Relaxed crystal structures

CsCo2S2 (I4/mmm), relaxed in PBE:
{"group": "I4/mmm", "cell": {"a": 3.792, "c": 13.905}, "sites": [["Cs", "2a", 0, 0, 0], ["Co", "4d", 0, 0.5, 0.25], ["S", "4e", 0, 0, 0.3333]]}

BaNi2S2 (I4/mmm), relaxed in PBE:
{"group": "I4/mmm", "cell": {"a": 3.91, "c": 11.833}, "sites": [["Ba", "2a", 0, 0, 0], ["Ni", "4d", 0, 0.5, 0.25], ["S", "4e", 0, 0, 0.3493]]}

KLi2S2 (I4/mmm), relaxed in PBE:
{"group": "I4/mmm", "cell": {"a": 4.244, "c": 11.028}, "sites": [["K", "2a", 0, 0, 0], ["Li", "4d", 0, 0.5, 0.25], ["S", "4e", 0, 0, 0.3626]]}

Li2BaS2 (I4/mmm), no spin, relaxed in PBE:
{"group": "I4/mmm", "cell": {"a": 3.977, "c": 12.927}, "sites": [["Ba", "2a", 0, 0, 0], ["Li", "4d", 0, 0.5, 0.25], ["S", "4e", 0, 0, 0.3603]]}

KMn2S2 (I4/mmm), relaxed in PBE:
{"group": "I4/mmm", "cell": {"a": 3.859, "c": 13.367}, "sites": [["K", "2a", 0, 0, 0], ["Mn", "4d", 0, 0.5, 0.25], ["S", "4e", 0, 0, 0.3512]]}

RbMn2S2 (I4/mmm), relaxed in PBE:
{"group": "I4/mmm", "cell": {"a": 3.893, "c": 13.871}, "sites": [["Rb", "2a", 0, 0, 0], ["Mn", "4d", 0, 0.5, 0.25], ["S", "4e", 0, 0, 0.3464]]}

CsCr2S2 (I4/mmm), relaxed in PBE:
{"group": "I4/mmm", "cell": {"a": 3.883, "c": 14.669}, "sites": [["Cs", "2a", 0, 0, 0], ["Cr", "4d", 0, 0.5, 0.25], ["S", "4e", 0, 0, 0.3428]]}

CsFe2S2 (I4/mmm), relaxed in PBE:
{"group": "I4/mmm", "cell": {"a": 3.713, "c": 14.07}, "sites": [["Cs", "2a", 0, 0, 0], ["Fe", "4d", 0, 0.5, 0.25], ["S", "4e", 0, 0, 0.3325]]}

Li2TlS2 (I4/mmm), relaxed in PBE:
{"group": "I4/mmm", "cell": {"a": 4.059, "c": 12.026}, "sites": [["Tl", "2a", 0, 0, 0], ["Li", "4d", 0, 0.5, 0.25], ["S", "4e", 0, 0, 0.3587]]}

KRh2S2 (I4/mmm), relaxed in PBE:
{"group": "I4/mmm", "cell": {"a": 4.004, "c": 12.656}, "sites": [["K", "2a", 0, 0, 0], ["Rh", "4d", 0, 0.5, 0.25], ["S", "4e", 0, 0, 0.3512]]}

BaMn2S2 (I4/mmm), relaxed in PBE:
{"group": "I4/mmm", "cell": {"a": 3.855, "c": 12.561}, "sites": [["Ba", "2a", 0, 0, 0], ["Mn", "4d", 0, 0.5, 0.25], ["S", "4e", 0, 0, 0.3529]]}
